Relaxed point defects in LiPN2 (I-42d)

Each is one defect in a periodic cell, named by the atoms that it adds and removes. Nearby atoms may have rearranged, and its site needn't be the most stable one. Unless it was free, the lattice is the bulk crystal's, which may come from another functional.

N in place of one Li atom (Li23N49P24, charge +1, atomic moments summing to 0.7 μB), loosely relaxed in r2SCAN:
96
Lattice="4.527 -4.527 7.2519 -4.527 4.527 7.2519 -4.527 -9.0539 0" pbc="T T T"
Li -0.025 -2.258 1.694
P -2.269 -4.539 1.821
Li -4.686 -6.778 2.1
N -3.485 -9.805 2.647
N -3.383 -5.312 2.732
N -1.118 -3.787 2.705
N -1.23 0.699 2.88
P 0.015 -4.55 3.605
P -4.507 -4.538 3.641
Li -2.23 -2.283 3.618
Li -2.266 -6.79 3.655
P -0.024 -0.028 3.668
Li -2.319 2.252 3.735
N -3.75 -7.951 4.536
N -5.264 -5.683 4.528
N -0.763 -5.659 4.521
N -3.734 -3.415 4.536
N 0.813 -3.448 4.529
N -0.688 -1.186 4.596
P -4.513 -6.815 5.443
P -0.024 -6.801 5.422
Li -6.81 -4.549 5.441
P -4.484 -2.268 5.416
Li -2.258 -0.01 5.37
Li -2.253 -9.065 5.453
Li 2.273 -4.614 5.511
Li -2.239 -4.54 5.465
P 0.07 -2.335 5.457
N -5.642 -7.58 6.338
N -1.141 -7.571 6.336
N 1.112 -6.077 6.341
N -5.631 -3.02 6.329
N 1.282 -1.598 6.317
N -3.349 -1.517 6.316
N -3.373 2.981 6.28
N -3.393 -6.056 6.357
N -1.061 -3.055 6.384
N -0.779 -12.015 6.584
P -6.736 -2.156 7.117
Li -4.527 -4.537 7.24
P -2.227 -2.276 7.238
Li -4.511 0.001 7.208
Li 0.015 -0.032 7.226
P -2.288 2.228 7.193
Li 0.004 -9.048 7.261
P -2.26 -6.813 7.258
P 2.239 -6.819 7.273
Li 0.015 -4.576 7.3
P -2.219 -11.312 7.364
N -0.035 -12.604 7.68
N -7.675 -3.353 7.916
N -6.087 -5.653 8.098
N -3.019 -3.402 8.123
N -1.478 -1.147 8.15
N -3.019 1.113 8.133
N -1.47 -10.184 8.236
N 1.482 -7.976 8.153
N -3.01 -7.949 8.167
N -1.515 -5.684 8.173
N 2.952 -5.74 8.226
N 1.575 -3.436 8.166
N -6.037 -1.158 8.159
Li -4.546 -6.815 8.992
P -6.877 -4.588 9.004
P -2.29 -4.537 9.042
Li -4.523 -2.273 9.026
P -2.258 -0.015 9.039
P -2.259 -9.047 9.11
Li 0.001 -6.813 9.075
P 2.265 -4.593 9.113
Li -0.003 -2.289 9.097
N -3.467 -5.284 9.912
N -5.768 -3.771 9.882
N -3.393 -0.778 9.936
N -1.129 0.756 9.943
N -3.392 -9.826 9.988
N -1.123 -8.297 10.009
N 1.081 -5.309 9.976
N -1.18 -3.791 9.981
Li -2.231 -6.77 10.81
P -4.597 -4.518 10.802
Li -2.282 -2.25 10.846
Li -2.29 2.237 10.792
P -0.03 -4.538 10.876
P -0.013 -0.005 10.862
N -3.744 -7.905 11.731
N -3.846 -3.392 11.705
N -5.319 -5.682 11.757
N -0.758 -5.682 11.786
N 0.703 -3.399 11.772
N -0.778 -1.108 11.785
Li -2.244 -4.433 12.547
P -4.389 -6.717 12.59
P -0.026 -2.255 12.691
N -3.288 -5.909 13.452
N -1.152 -3.022 13.599

N in place of one Li atom (Li23N49P24, charge -1, atomic moments summing to 0.7 μB), loosely relaxed in r2SCAN:
96
Lattice="4.527 -4.527 7.2519 -4.527 4.527 7.2519 -4.527 -9.0539 0" pbc="T T T"
N -1.435 -1.739 1.098
Li -4.522 -6.81 1.667
P -2.253 -4.672 1.849
Li 0.128 -2.363 2.031
N -3.418 -9.745 2.721
N -3.399 -5.385 2.769
N -1.147 -3.894 2.755
N -1.144 0.943 2.818
Li -2.172 -2.18 3.286
P -4.542 -8.979 3.625
P -4.503 -4.544 3.647
Li -2.235 -11.322 3.697
Li -2.247 -6.817 3.696
Li -6.786 -6.677 3.747
P 0.022 -4.554 3.669
N -3.703 -3.393 4.493
N 0.743 -3.355 4.508
N -0.795 -1.102 4.461
N -3.763 -7.898 4.572
N -0.706 -5.658 4.624
N -5.283 -5.613 4.61
Li -2.26 -9.019 5.365
Li -2.231 -4.495 5.432
P -4.477 -2.26 5.377
P -0.022 -2.209 5.392
Li -2.259 0.012 5.395
P -4.526 -6.774 5.477
P 0.023 -6.831 5.478
Li -6.878 -4.521 5.567
Li 2.555 -4.639 5.877
N -1.198 -11.908 6.308
N -5.628 -3.004 6.272
N -1.114 -2.983 6.33
N -3.381 -1.486 6.318
N 1.09 -1.384 6.266
N -3.405 2.924 6.325
N -5.646 -7.557 6.377
N -1.143 -7.568 6.356
N 1.179 -6.187 6.429
N -3.383 -6.015 6.367
P -2.297 -11.147 7.194
Li -0.016 -9.097 7.184
P 2.284 -7.117 7.203
Li -4.537 -4.514 7.228
P -6.758 -2.282 7.209
P -2.253 -2.242 7.231
Li -4.53 -9.017 7.284
P -2.253 -6.775 7.263
Li 0.07 -4.504 7.271
Li -4.509 -0.036 7.267
P -2.289 2.241 7.26
N 3.017 -4.993 7.854
N -1.505 -10.066 8.115
N 1.474 -8.167 8.123
N -1.476 -5.634 8.142
N -7.516 -3.385 8.102
N -3.014 -3.384 8.122
N -3.02 -7.859 8.214
N -6.062 -5.664 8.153
N 1.428 -3.103 8.196
N -5.98 -1.209 8.17
N -1.507 -1.124 8.164
N -3.026 1.113 8.194
Li 0.062 -6.786 8.987
P -6.819 -4.503 9.027
P -2.253 -4.505 9.038
P -2.25 -9.002 9.09
Li -4.55 -6.772 9.08
P 2.261 -4.183 9.061
Li -4.501 -2.282 9.072
Li -0.048 -2.171 9.143
P -2.26 -0.01 9.094
N 1.171 -5.15 9.823
N -3.382 -5.266 9.943
N -5.663 -3.759 9.945
N -3.372 -9.768 9.999
N -1.091 -8.291 9.99
N -1.146 -3.74 9.958
N -3.376 -0.782 10.006
N -1.127 0.752 9.986
P -4.529 -4.514 10.838
P 0.035 -4.501 10.8
P -4.526 -9.047 10.908
Li -2.247 -6.81 10.863
Li -2.261 -2.252 10.937
N -0.683 -5.682 11.669
N -5.261 -5.637 11.745
N 0.793 -3.391 11.711
N -3.783 -7.912 11.805
N -3.777 -3.4 11.765
N -0.744 -1.154 11.786
Li -2.25 -4.621 12.49
P -4.53 -6.763 12.692
P 0.009 -2.317 12.662
N -1.145 -3.205 13.429
N -3.355 -6.021 13.56

Li in place of one N atom (Li25N47P24, charge +2), loosely relaxed in r2SCAN:
96
Lattice="4.527 -4.527 7.2519 -4.527 4.527 7.2519 -4.527 -9.0539 0" pbc="T T T"
Li -4.492 -8.849 1.059
P -2.256 -4.53 1.838
Li 0 -2.3 1.814
Li -4.758 -6.539 2.094
N -3.416 -9.679 2.577
N -3.385 -5.273 2.745
N -1.124 -3.767 2.722
N -1.119 0.784 2.655
P -4.521 -9.004 3.619
P -4.519 -4.502 3.649
P 0.008 -4.518 3.628
Li -2.254 -2.269 3.639
Li -2.232 -6.756 3.69
Li -2.293 2.265 3.665
N -3.755 -7.903 4.521
N -5.272 -5.669 4.516
N 0.753 -3.352 4.503
N -0.727 -1.107 4.483
N -0.728 -5.648 4.551
N -3.758 -3.391 4.561
Li 2.114 -4.525 5.312
P -4.51 -6.78 5.448
Li -6.752 -4.549 5.417
Li -2.243 -4.518 5.449
P 0.001 -2.239 5.428
Li -2.246 -9.037 5.49
P 0.014 -6.789 5.462
P -4.51 -2.265 5.469
Li -2.245 -0.014 5.472
N -5.643 -7.546 6.347
N -3.378 -6.028 6.344
N -1.133 -2.99 6.327
N 1.132 -1.489 6.338
N -1.156 -12.097 6.399
N -1.12 -7.54 6.365
N 1.154 -6.03 6.357
N -5.634 -3.066 6.382
N -3.397 -1.5 6.381
N -3.384 3.013 6.353
Li -4.448 -4.526 7.235
Li -0.02 -4.516 7.236
Li -0.012 -9.058 7.283
Li -4.516 -9.044 7.272
P -6.764 -6.787 7.255
P -2.253 -6.779 7.265
P 2.277 -6.805 7.25
P -6.711 -2.319 7.33
P -2.248 -2.253 7.272
P 2.222 -2.253 7.277
Li -4.49 -0.012 7.319
N -5.985 -5.618 8.12
N 3.03 -5.627 8.129
N -1.539 -10.175 8.17
N -3.021 -7.904 8.174
N 1.53 -7.94 8.155
N -1.496 -5.65 8.168
N -2.993 -3.389 8.183
N 1.457 -3.384 8.176
N -6.008 -1.182 8.244
N -1.488 -1.117 8.174
N -2.98 1.164 8.197
Li 0.002 -6.799 9.04
P -6.659 -4.476 9.047
P -2.272 -9.032 9.082
Li -4.494 -6.788 9.075
P -2.247 -4.529 9.085
P 2.211 -4.524 9.056
Li -4.458 -2.26 9.12
Li -0.015 -2.262 9.098
P -2.238 0.008 9.09
N -3.387 -9.805 10
N -1.124 -8.288 9.983
N -3.381 -5.292 9.995
N 1.138 -5.31 9.98
N -1.12 -3.78 10.003
N -5.611 -3.745 10.021
N -3.371 -0.747 9.994
N -1.115 0.765 10.015
P -4.513 -9.059 10.899
Li -6.764 -6.768 10.862
Li -2.253 -6.796 10.89
P -0.002 -4.559 10.892
P -4.475 -4.533 10.929
Li -2.251 -2.282 10.9
N -0.76 -5.675 11.817
N -3.734 -3.404 11.835
N 0.79 -3.436 11.79
N -0.738 -1.147 11.831
N -3.774 -7.956 11.865
N -5.239 -5.654 11.855
P 0.032 -2.334 12.691
P -4.53 -6.819 12.755
Li -2.235 -4.555 12.769
N -1.099 -3.047 13.625
Li -0.418 -0.262 13.594
N -3.423 -6.156 13.77

Li in place of one N atom (Li25N47P24, charge +4), loosely relaxed in r2SCAN:
96
Lattice="4.527 -4.527 7.2519 -4.527 4.527 7.2519 -4.527 -9.0539 0" pbc="T T T"
Li -4.458 -8.961 1.07
P -2.28 -4.474 1.848
Li -0.03 -2.352 1.793
Li -4.774 -6.56 2.128
N -3.457 -9.773 2.639
N -3.379 -5.289 2.715
N -1.133 -3.761 2.728
N -1.079 0.743 2.654
P -4.507 -4.519 3.637
P -0.013 -4.522 3.642
Li -2.238 -2.265 3.638
Li -2.266 -6.761 3.708
P -0.039 0.026 3.696
Li 2.289 -2.41 3.83
N -3.754 -7.926 4.54
N -5.26 -5.678 4.51
N -0.762 -5.658 4.542
N -3.721 -3.417 4.548
N 0.726 -3.376 4.541
N -0.762 -1.126 4.543
Li 2.089 -4.576 5.342
Li -6.765 -4.545 5.362
P -4.437 -2.264 5.411
Li -2.26 -9.028 5.541
P -4.506 -6.783 5.456
P -0.008 -6.769 5.469
Li -2.236 -4.531 5.487
P -0.014 -2.263 5.474
Li -2.252 -0.026 5.487
N -5.648 -7.552 6.344
N -5.669 -3.004 6.313
N -1.131 -12.063 6.393
N -1.127 -7.536 6.369
N -3.394 -6.028 6.364
N 1.137 -6.022 6.357
N -1.132 -3.014 6.38
N -3.384 -1.513 6.381
N 1.133 -1.5 6.352
N -3.388 3.023 6.356
P -6.591 -1.916 6.983
P 2.27 -6.794 7.232
P -2.267 2.217 7.225
Li -4.516 -9.054 7.29
Li -0.036 -9.007 7.328
P -2.257 -6.778 7.277
Li -4.468 -4.502 7.258
Li -0.014 -4.52 7.274
P -2.247 -2.265 7.299
P 2.232 -2.244 7.291
Li -4.446 0.027 7.264
N -6.011 -5.634 8.122
N 3.042 -5.633 8.109
N -1.526 -10.175 8.184
N -3.016 -7.909 8.183
N 1.521 -7.915 8.153
N -1.502 -5.649 8.182
N -3.02 -3.386 8.208
N 1.487 -3.385 8.184
N -6.011 -1.135 8.202
N -1.498 -1.122 8.195
N -3.001 1.15 8.186
Li -0.002 -6.788 9.045
P 2.233 -4.537 9.045
P -2.266 -9.033 9.09
Li -4.439 -6.84 9.104
P -2.244 -4.524 9.089
Li -4.485 -2.259 9.102
Li -0.004 -2.257 9.089
P -2.254 0.002 9.095
P -6.561 -4.877 9.366
N -3.388 -9.798 10.006
N -1.113 -8.292 9.992
N -3.376 -5.285 10.018
N 1.156 -5.309 9.972
N -5.654 -3.788 10.035
N -1.121 -3.776 10.017
N -3.397 -0.737 9.994
N -1.133 0.775 10.015
Li -2.256 -2.233 10.841
P -4.521 -9.054 10.888
Li -2.224 -6.802 10.86
P 0.031 -4.541 10.872
Li 2.229 -2.259 10.902
P -4.445 -4.52 10.954
N -3.78 -7.929 11.845
N -0.722 -5.674 11.799
N -5.282 -5.641 11.813
N -3.746 -3.366 11.816
N 0.802 -3.422 11.789
N -0.745 -1.132 11.828
Li -2.159 -4.359 12.479
P -4.561 -6.803 12.7
P 0.024 -2.32 12.676
N -1.111 -3.046 13.601
Li -0.391 -0.221 13.559
N -3.464 -6.045 13.695

Li in place of one N atom (Li25N47P24, charge -2), loosely relaxed in r2SCAN:
96
Lattice="4.527 -4.527 7.2519 -4.527 4.527 7.2519 -4.527 -9.0539 0" pbc="T T T"
Li -4.044 -7.918 0.88
P -2.222 -4.489 1.805
Li 0.054 -2.248 1.782
Li -4.674 -6.543 2.353
N -1.102 -3.71 2.738
N -1.063 0.701 2.678
N -3.356 -5.165 2.772
N -3.367 -10.012 2.913
Li -2.311 -6.879 3.37
P -0.005 -4.514 3.638
P -4.493 -4.457 3.674
Li -2.244 -2.258 3.675
P 0.052 -0.063 3.652
Li -2.277 2.273 3.692
N -3.754 -7.923 4.527
N -5.253 -5.658 4.509
N -0.779 -5.656 4.517
N -3.744 -3.36 4.602
N 0.762 -3.416 4.589
N -0.775 -1.119 4.618
Li -2.24 -9.071 5.327
P -4.503 -6.8 5.435
P -0.013 -6.812 5.383
Li 2.231 -4.529 5.405
Li -2.267 -4.542 5.453
P 0.016 -2.261 5.476
P -4.517 -2.234 5.512
Li -2.245 -0.002 5.477
Li -6.827 -4.419 5.693
N -5.624 -7.583 6.327
N -1.125 -7.57 6.322
N 1.14 -6.061 6.288
N -3.347 2.906 6.302
N -1.041 -12.024 6.389
N -3.387 -6.038 6.355
N -5.629 -2.957 6.406
N -1.106 -3.027 6.39
N -3.348 -1.47 6.384
N 1.168 -1.5 6.37
Li 0.06 -9.072 7.238
Li -4.495 -9.05 7.25
P -2.247 -6.802 7.235
P 2.273 -6.814 7.2
Li 0.032 -4.544 7.226
P -2.207 -11.292 7.269
P -6.739 -6.826 7.272
P -2.242 -2.261 7.282
P -6.975 -2.25 7.266
Li -4.532 -0.011 7.269
Li -4.608 -4.505 7.362
N -1.472 -5.667 8.127
N 3.058 -5.655 8.056
N 1.562 -3.397 8.149
N -6.011 -1.045 8.141
N -2.999 1.077 8.145
N -1.468 -10.174 8.212
N -2.997 -7.921 8.167
N 1.517 -7.879 8.16
N -6.015 -5.749 8.202
N -2.998 -3.402 8.172
N -1.472 -1.156 8.211
Li 0.017 -6.802 9.042
P 2.322 -4.556 9.021
P -6.988 -4.53 9.049
Li -4.609 -2.279 8.994
P -2.238 -9.03 9.094
Li -4.527 -6.794 9.11
P -2.239 -4.551 9.051
Li 0.046 -2.279 9.056
P -2.256 -0.017 9.088
N 1.178 -5.318 9.914
N -5.646 -3.815 9.891
N -1.087 -3.797 9.944
N -3.372 -9.815 9.979
N -1.124 -8.255 10.008
N -3.341 -5.315 9.966
N -3.391 -0.757 10
N -1.124 0.728 10.004
P 0.048 -4.568 10.833
P -4.543 -4.543 10.802
Li -2.266 -2.278 10.845
P -4.495 -9.054 10.893
Li -2.225 2.216 10.911
Li -2.239 -6.778 10.974
N -5.289 -5.688 11.707
N -3.785 -3.389 11.712
N 0.801 -3.427 11.721
N -3.747 -7.926 11.781
N -0.693 -5.655 11.773
N -0.715 -1.141 11.823
Li -2.229 -4.491 12.553
P -4.456 -6.724 12.662
P 0.044 -2.338 12.665
N -3.333 -5.831 13.384
N -1.125 -3.065 13.547
Li -0.146 -0.248 13.942

Li in place of one N atom (Li25N47P24, charge +1, atomic moments summing to 0.7 μB), loosely relaxed in r2SCAN:
96
Lattice="4.527 -4.527 7.2519 -4.527 4.527 7.2519 -4.527 -9.0539 0" pbc="T T T"
Li -4.413 -9.069 1.068
P -2.26 -4.51 1.83
Li -4.596 -6.636 1.906
Li 0.003 -2.362 1.855
N -3.39 -5.277 2.733
N -1.058 0.742 2.657
N -3.398 -9.871 2.765
N -1.137 -3.764 2.752
Li -6.78 -6.794 3.629
Li -2.244 -6.777 3.652
P -4.516 -4.521 3.652
P -0.009 -4.524 3.653
Li -2.265 -2.268 3.666
Li 2.264 -2.282 3.651
P 0.015 -0.019 3.669
N -3.755 -7.929 4.543
N -5.269 -5.678 4.532
N -0.762 -5.649 4.564
N -3.765 -3.402 4.569
N 0.746 -3.383 4.555
N -0.771 -1.122 4.568
Li -6.705 -4.53 5.422
Li 2.156 -4.531 5.415
Li -2.258 -9.044 5.463
P -4.514 -6.799 5.456
P -0.003 -6.787 5.458
Li -2.264 -4.526 5.477
P -4.523 -2.266 5.472
P -0.008 -2.26 5.472
Li -2.262 -0.014 5.498
N -5.65 -7.564 6.35
N -1.101 -12.025 6.389
N -1.13 -7.546 6.368
N -3.392 -6.037 6.363
N 1.139 -6.033 6.357
N -5.676 -3.02 6.362
N -1.13 -3.02 6.377
N -3.396 -1.512 6.385
N 1.134 -1.499 6.367
N -3.38 3.018 6.385
P -6.828 -2.211 7.24
P -2.266 -11.294 7.282
Li -4.522 -9.05 7.286
Li 0.006 -9.015 7.264
P -6.76 -6.812 7.279
P -2.259 -6.784 7.274
P 2.267 -6.797 7.255
Li -4.523 -4.523 7.282
Li -0.007 -4.529 7.267
P -2.262 -2.268 7.285
Li -4.524 -0.016 7.268
N 3.032 -5.652 8.146
N -1.509 -10.164 8.188
N -3.02 -7.91 8.189
N 1.509 -7.9 8.184
N -5.979 -5.715 8.195
N -1.498 -5.655 8.179
N -3.013 -3.398 8.193
N 1.513 -3.385 8.177
N -6.03 -1.096 8.168
N -1.502 -1.137 8.193
N -3.012 1.118 8.173
Li -4.541 -2.254 9.05
P -2.262 -9.032 9.095
Li -4.499 -6.792 9.109
Li 0.001 -6.787 9.089
P -6.74 -4.568 9.101
P -2.249 -4.527 9.092
P 2.257 -4.532 9.064
Li 0 -2.269 9.074
P -2.267 -0.011 9.091
N -3.392 -9.804 9.999
N -1.133 -8.288 10.012
N -3.377 -5.283 10.005
N 1.158 -5.284 9.988
N -1.111 -3.77 9.999
N -5.639 -3.747 9.983
N -3.397 -0.754 10.006
N -1.136 0.751 10.002
P -4.526 -9.051 10.884
Li -2.248 -6.777 10.938
P -4.51 -4.507 10.889
P 0.018 -4.536 10.895
Li -2.266 -2.263 10.889
N -3.792 -7.933 11.849
N -0.732 -5.658 11.803
N -5.311 -5.639 11.761
N -3.766 -3.379 11.8
N 0.788 -3.402 11.8
N -0.733 -1.121 11.849
P -4.532 -6.714 12.686
Li -2.237 -4.499 12.651
P 0.023 -2.308 12.718
Li -0.074 -0.018 13.386
N -3.385 -5.926 13.515
N -1.12 -3.04 13.613

Li in place of one N atom (Li25N47P24, charge +3, atomic moments summing to 0.5 μB), loosely relaxed in r2SCAN:
96
Lattice="4.527 -4.527 7.2519 -4.527 4.527 7.2519 -4.527 -9.0539 0" pbc="T T T"
Li -4.461 -8.968 1.071
Li -0.018 -2.34 1.817
P -2.273 -4.5 1.852
Li -4.742 -6.562 2.072
N -3.431 -9.746 2.631
N -3.386 -5.282 2.737
N -1.129 -3.766 2.73
N -1.094 0.762 2.653
P -4.518 -4.511 3.647
P 0 -4.523 3.639
Li -2.248 -2.264 3.642
P -4.545 -9.017 3.661
Li -2.247 -6.758 3.703
Li 2.28 -2.309 3.691
N -3.757 -7.913 4.532
N -5.27 -5.671 4.521
N 0.743 -3.365 4.523
N -0.746 -1.119 4.513
N -0.743 -5.654 4.55
N -3.744 -3.404 4.558
Li 2.111 -4.544 5.345
Li -6.753 -4.548 5.392
P -4.477 -2.257 5.438
Li -2.254 -9.033 5.509
P -4.51 -6.782 5.454
P 0.005 -6.781 5.468
Li -2.241 -4.524 5.47
P -0.005 -2.251 5.451
Li -2.253 -0.019 5.478
N -5.645 -7.553 6.348
N -5.653 -3.036 6.345
N -1.134 -3.001 6.35
N 1.129 -1.492 6.349
N -1.143 -12.069 6.394
N -1.125 -7.54 6.365
N -3.386 -6.03 6.354
N 1.147 -6.028 6.36
N -3.395 -1.503 6.382
N -3.386 3.017 6.358
P 2.275 -6.799 7.245
Li -4.457 -4.513 7.234
P -6.673 -2.13 7.166
P -2.252 2.239 7.241
Li -4.516 -9.049 7.285
Li -0.027 -9.026 7.301
P -2.254 -6.779 7.271
Li -0.016 -4.519 7.256
P -2.25 -2.26 7.282
P 2.228 -2.246 7.284
Li -4.469 0.009 7.292
N -5.989 -5.637 8.123
N 3.034 -5.635 8.127
N -1.531 -10.173 8.178
N -3.018 -7.906 8.18
N 1.525 -7.93 8.157
N -1.498 -5.649 8.174
N -3.008 -3.388 8.191
N 1.476 -3.384 8.179
N -6.013 -1.157 8.23
N -1.494 -1.121 8.182
N -2.99 1.157 8.196
Li -0.001 -6.79 9.049
P -2.269 -9.033 9.087
Li -4.47 -6.812 9.089
P -2.246 -4.524 9.085
P 2.224 -4.53 9.053
Li -4.471 -2.262 9.118
Li -0.009 -2.26 9.091
P -2.245 0.001 9.093
P -6.628 -4.645 9.185
N -3.388 -9.802 10.004
N -1.122 -8.29 9.992
N -3.379 -5.29 10.001
N 1.146 -5.306 9.98
N -5.625 -3.758 10.031
N -1.119 -3.775 10.003
N -3.383 -0.743 9.995
N -1.124 0.767 10.012
Li -2.241 -6.798 10.878
P -4.458 -4.529 10.938
P 0.01 -4.546 10.883
Li -2.253 -2.263 10.878
Li 2.235 -2.261 10.902
P 0.007 -0.005 10.891
N -0.745 -5.671 11.805
N -5.268 -5.644 11.825
N -3.74 -3.388 11.827
N 0.793 -3.425 11.79
N -0.741 -1.14 11.833
N -3.783 -7.947 11.861
P -4.556 -6.8 12.716
Li -2.211 -4.473 12.651
P 0.024 -2.328 12.689
Li -0.333 -0.19 13.529
N -1.106 -3.05 13.618
N -3.444 -6.073 13.703

Li in place of one N atom (Li25N47P24, charge -1, atomic moments summing to 0.4 μB), loosely relaxed in r2SCAN:
96
Lattice="4.527 -4.527 7.2519 -4.527 4.527 7.2519 -4.527 -9.0539 0" pbc="T T T"
Li -4.045 -7.919 0.879
P -2.229 -4.482 1.808
Li 0.046 -2.259 1.789
Li -4.733 -6.533 2.391
N -1.106 -3.715 2.736
N -1.037 0.695 2.665
N -3.356 -5.189 2.76
N -3.353 -10.008 2.927
Li -2.268 -6.836 3.466
P -0.006 -4.514 3.639
P -4.491 -4.465 3.668
Li -2.243 -2.26 3.677
P 0.049 -0.077 3.666
Li -2.289 2.265 3.69
N -3.753 -7.926 4.519
N -5.253 -5.669 4.498
N -0.782 -5.653 4.521
N -3.742 -3.373 4.599
N 0.758 -3.416 4.588
N -0.777 -1.126 4.622
Li -2.244 -9.07 5.347
P -4.502 -6.805 5.432
P -0.015 -6.805 5.392
Li 2.212 -4.533 5.398
Li -2.261 -4.538 5.469
P 0.018 -2.267 5.483
P -4.516 -2.239 5.496
Li -2.25 -0.011 5.481
Li -6.784 -4.465 5.589
N -5.627 -7.582 6.323
N -1.128 -7.567 6.324
N 1.14 -6.058 6.292
N -3.347 2.927 6.303
N -1.019 -12.018 6.401
N -3.391 -6.042 6.353
N -5.647 -2.967 6.384
N -1.105 -3.027 6.396
N -3.359 -1.484 6.383
N 1.177 -1.507 6.37
Li 0.051 -9.056 7.232
P -2.249 -6.801 7.24
P 2.274 -6.813 7.2
Li 0.029 -4.544 7.237
P -6.917 -2.191 7.241
P -2.202 -11.293 7.277
Li -4.498 -9.057 7.26
P -2.246 -2.263 7.284
Li -4.526 -0.007 7.26
P -2.221 2.219 7.26
Li -4.595 -4.508 7.35
N -1.48 -5.665 8.132
N 3.064 -5.657 8.056
N -6.011 -1.037 8.138
N -3.004 1.08 8.142
N -1.464 -10.173 8.218
N -2.997 -7.923 8.17
N 1.516 -7.879 8.159
N -6.014 -5.757 8.196
N -3.005 -3.401 8.175
N 1.569 -3.397 8.151
N -1.478 -1.152 8.207
Li 0.016 -6.794 9.044
P 2.327 -4.556 9.018
Li -4.597 -2.274 9.003
P -2.238 -9.029 9.097
Li -4.521 -6.799 9.103
P -6.935 -4.594 9.065
P -2.243 -4.547 9.054
Li 0.04 -2.277 9.052
P -2.257 -0.015 9.086
N 1.189 -5.311 9.921
N -5.668 -3.807 9.902
N -1.087 -3.797 9.948
N -3.373 -9.811 9.986
N -1.118 -8.258 10.01
N -3.357 -5.303 9.965
N -3.394 -0.754 9.998
N -1.126 0.733 10.003
P 0.052 -4.566 10.834
P -4.547 -4.532 10.81
Li -2.265 -2.271 10.841
P -4.501 -9.051 10.894
Li -2.229 2.203 10.935
Li -2.24 -6.771 10.959
N -5.297 -5.676 11.713
N -3.791 -3.379 11.71
N 0.801 -3.426 11.73
N -3.75 -7.923 11.79
N -0.692 -5.66 11.765
N -0.719 -1.134 11.829
Li -2.225 -4.48 12.528
P -4.463 -6.711 12.649
P 0.041 -2.335 12.663
N -3.321 -5.835 13.369
N -1.122 -3.062 13.548
Li -0.207 -0.259 13.899

Li in place of one P atom (Li25N48P23, charge -4), relaxed in r2SCAN:
96
Lattice="4.527 -4.527 7.2519 -4.527 4.527 7.2519 -4.527 -9.0539 0" pbc="T T T"
Li 0 -0.002 0.231
P -2.264 -4.529 1.804
Li -4.52 -6.906 1.949
Li -0.005 -2.155 1.945
N -3.242 -9.995 2.608
N -1.286 0.937 2.608
N -3.399 -5.269 2.702
N -1.129 -3.791 2.704
Li -2.285 -6.858 3.55
P -4.528 -4.518 3.625
P 0.001 -4.539 3.625
Li -2.241 -2.198 3.551
Li -0.002 0.002 3.635
Li -6.715 -6.814 3.69
Li 2.187 -2.244 3.689
N -0.77 -5.703 4.493
N -3.757 -3.354 4.492
N -3.567 -7.75 4.631
N -5.258 -5.584 4.581
N 0.732 -3.471 4.58
N -0.961 -1.306 4.634
Li -2.394 -9.079 5.278
Li -2.138 0.018 5.286
P -4.414 -6.768 5.429
P -0.027 -6.805 5.444
Li -2.264 -4.529 5.435
P -4.502 -2.253 5.444
P -0.115 -2.29 5.429
Li -6.77 -4.541 5.514
Li 2.241 -4.518 5.514
N -1.121 -12.088 6.345
N -5.64 -7.523 6.284
N 1.118 -6.051 6.331
N -5.647 -3.008 6.328
N 1.111 -1.535 6.285
N -3.408 3.029 6.346
N -1.129 -7.525 6.396
N -3.399 -1.536 6.398
N -3.406 -5.914 6.491
N -1.122 -3.146 6.491
Li -0.001 -0.002 6.994
P -6.737 -6.774 7.206
P 2.21 -2.283 7.206
Li -0.037 -9.079 7.252
P -2.281 -6.758 7.285
P 2.256 -6.772 7.261
Li -0.016 -4.579 7.267
Li -4.511 -4.479 7.264
P -6.782 -2.285 7.261
P -2.246 -2.3 7.285
Li -4.491 0.021 7.253
N -5.935 -5.611 7.999
N 1.407 -3.445 7.999
N -1.548 -10.191 8.116
N 1.5 -7.932 8.144
N -6.027 -1.124 8.143
N -2.979 1.135 8.117
N -3.036 -7.92 8.168
N -1.488 -5.672 8.237
N 2.974 -5.654 8.164
N -7.499 -3.402 8.165
N -3.038 -3.386 8.237
N -1.491 -1.137 8.167
P -2.28 -9.075 9.041
Li -4.543 -6.775 8.991
Li 0.015 -2.283 8.992
P -2.249 0.016 9.042
Li 0.005 -6.79 9.072
P -6.777 -4.635 9.062
P -2.263 -4.53 9.106
P 2.249 -4.424 9.061
Li -4.534 -2.27 9.072
N -1.136 -8.309 9.944
N 1.072 -5.26 9.924
N -5.599 -3.8 9.926
N -3.392 -0.752 9.943
N -3.4 -9.824 9.975
N -3.372 -5.313 10.018
N -1.155 -3.747 10.019
N -1.127 0.764 9.976
Li -2.249 -6.812 10.88
P -4.534 -4.542 10.879
P 0.008 -4.516 10.879
Li -2.278 -2.246 10.88
P 0 -0.002 10.876
N -3.758 -7.93 11.784
N -5.271 -5.669 11.803
N -0.746 -5.642 11.807
N -3.779 -3.415 11.807
N 0.745 -3.388 11.802
N -0.769 -1.127 11.785
P -4.526 -6.805 12.701
Li -2.264 -4.529 12.702
P -0.002 -2.254 12.7
N -3.383 -6.045 13.597
N -1.145 -3.015 13.596
